Computed properties of Li4SrSe2Br2 (P4/mmm)

Li4SrSe2Br2 was derived from Li4SrSe2I2 (P4/mmm; itself a randomly generated crystal) by replacing I by Br.

Structure relaxed by PBEsol in the program Quantum ESPRESSO. Also run on that structure: the hybrid PBE0@PBE (GPAW). Relaxed separately: the machine-learned potential PET-MAD-S 1.6.

Computing times, on virtual CPUs of a shared server
Method | k-points | One run
PBEsol (Quantum ESPRESSO) | 5×5×2 | not given
r2SCAN (GPAW) | 5×5×2 | 90 s on 2 CPUs
PBE0@PBE (GPAW) | 3×3×1 | 18 s on 2 CPUs
PET-MAD-S 1.6 | n/a | under 1 s on 1 CPU
One run is the wall time to compute the 9-atom cell from scratch, at fixed geometry with those k-points, plus any analysis of its bands, orbitals and charges, which differs between methods.

The formation energy's elemental references include the Br2 molecule.

Property | Method and value
Band gap (eV) | PBEsol gives 2.57, PBE0@PBE gives 4.54
Formation energy (eV/atom) | PBEsol gives −1.486, PET-MAD-S 1.6 gives −1.699
Volume per atom (Å³) | PBEsol gives 24.93, PET-MAD-S 1.6 gives 25.71
Bulk modulus (GPa) | PET-MAD-S 1.6 gives 25
Harmonic-mean electron mass (m_e) | PBEsol gives 0.653
Harmonic-mean hole mass (m_e) | PBEsol gives 0.77

In PBEsol the gap is direct; the valence edge is mainly Se p; the conduction edge is mainly Sr d.

At 0 K, PET-MAD-S 1.6 finds a vibration that is very soft or unstable.

The crystal is tetragonal (P4/mmm). Its primitive cell in JSON:
{"lattice_angstrom": [[3.1745, 0.0, 3.1745], [3.1745, 0.0, -3.1745], [0.0, 11.1334, 0.0]], "species": ["Li", "Li", "Li", "Li", "Se", "Se", "Sr", "Br", "Br"], "fractional": [[0.0, 0.5, 0.1526], [0.5, 0.0, 0.1526], [0.0, 0.5, 0.8474], [0.5, 0.0, 0.8474], [0.5, 0.5, 0.2343], [0.5, 0.5, 0.7657], [0.5, 0.5, 0.5], [0.0, 0.0, 0.0], [0.0, 0.0, 0.5]]}